Relaxed crystal structures

CdIn4P4Se (R3m), relaxed in HSEsol:
{"group": "R3m", "cell": {"a": 4.156, "c": 51.273}, "sites": [["Cd", "3a", 0, 0, 0], ["In", "3a", 0, 0, 0.1958], ["In", "3a", 0, 0, 0.3978], ["In", "3a", 0, 0, 0.5946], ["In", "3a", 0, 0, 0.7968], ["P", "3a", 0, 0, 0.0486], ["P", "3a", 0, 0, 0.2456], ["P", "3a", 0, 0, 0.4476], ["P", "3a", 0, 0, 0.8466], ["Se", "3a", 0, 0, 0.6452]]}

CdS (P63mc), relaxed in HSEsol:
{"group": "P6_3mc", "cell": {"a": 4.122, "c": 6.694}, "sites": [["Cd", "2b", "1/3", "2/3", 0], ["S", "2b", "1/3", "2/3", 0.377]]}

Mg3CdS4 (I-42m), relaxed in HSEsol:
{"group": "I-42m", "cell": {"a": 5.68, "c": 11.352}, "sites": [["Cd", "2a", 0, 0, 0], ["Mg", "2b", 0, 0, 0.5], ["Mg", "4d", 0, 0.5, 0.25], ["S", "8i", 0.2565, 0.2565, 0.1279]]}

Li2CdSnS4 (I-4), relaxed in HSEsol:
{"group": "I-4", "cell": {"a": 5.658, "c": 11.118}, "sites": [["Li", "2a", 0, 0, 0], ["Sn", "2b", 0, 0, 0.5], ["Li", "2c", 0, 0.5, 0.25], ["Cd", "2d", 0, 0.5, 0.75], ["S", "8g", 0.2459, 0.263, 0.1218]]}

Li2CdSiSe4 (I-4), relaxed in HSEsol:
{"group": "I-4", "cell": {"a": 5.871, "c": 10.963}, "sites": [["Li", "2a", 0, 0, 0], ["Si", "2b", 0, 0, 0.5], ["Li", "2c", 0, 0.5, 0.25], ["Cd", "2d", 0, 0.5, 0.75], ["Se", "8g", 0.2642, 0.2829, 0.1152]]}

LiCd2AlS4 (I-4), relaxed in HSEsol:
{"group": "I-4", "cell": {"a": 5.568, "c": 11.209}, "sites": [["Cd", "2a", 0, 0, 0], ["Al", "2b", 0, 0, 0.5], ["Li", "2c", 0, 0.5, 0.25], ["Cd", "2d", 0, 0.5, 0.75], ["S", "8g", 0.2617, 0.2802, 0.1204]]}

LiCd2AlS4 (I-42m), relaxed in HSEsol:
{"group": "I-42m", "cell": {"a": 5.698, "c": 10.815}, "sites": [["Li", "2a", 0, 0, 0], ["Al", "2b", 0, 0, 0.5], ["Cd", "4d", 0, 0.5, 0.25], ["S", "8i", 0.2645, 0.2645, 0.1121]]}

Mg2CdZnS4 (Pm), relaxed in HSEsol:
{"group": "Pm", "cell": {"a": 6.919, "b": 3.97, "c": 6.429, "beta": 90.14}, "sites": [["Cd", "1a", 0, 0, 0], ["Zn", "1b", 0.4966, 0.5, 0.0011], ["Mg", "1a", 0.3356, 0, 0.4982], ["Mg", "1b", 0.8249, 0.5, 0.4965], ["S", "1a", -0.0005, 0, 0.3914], ["S", "1b", 0.4957, 0.5, 0.3642], ["S", "1a", 0.3469, 0, 0.8804], ["S", "1b", 0.8117, 0.5, 0.875]]}

LiCd2AlS4 (I-42m), relaxed in HSE06:
{"group": "I-42m", "cell": {"a": 5.745, "c": 10.931}, "sites": [["Li", "2a", 0, 0, 0], ["Al", "2b", 0, 0, 0.5], ["Cd", "4d", 0, 0.5, 0.25], ["S", "8i", 0.2654, 0.2654, 0.1116]]}

LiCd2AlS4 (P-42m), relaxed in HSEsol:
{"group": "P-42m", "cell": {"a": 5.665, "c": 5.427}, "sites": [["Li", "1a", 0, 0, 0], ["Al", "1d", 0.5, 0.5, 0], ["Cd", "2f", 0.5, 0, 0.5], ["S", "4n", 0.2609, 0.2609, 0.2215]]}

LiCd2AlS4 (Pm), relaxed in HSEsol:
{"group": "Pm", "cell": {"a": 7.125, "b": 3.881, "c": 6.429, "beta": 90.35}, "sites": [["Li", "1a", 0, 0, 0], ["Al", "1b", 0.5319, 0.5, -0.0068], ["Cd", "1a", 0.3444, 0, 0.4931], ["Cd", "1b", 0.8541, 0.5, 0.509], ["S", "1a", 0.0226, 0, 0.3662], ["S", "1b", 0.5256, 0.5, 0.3459], ["S", "1a", 0.3702, 0, 0.8915], ["S", "1b", 0.8253, 0.5, 0.8929]]}
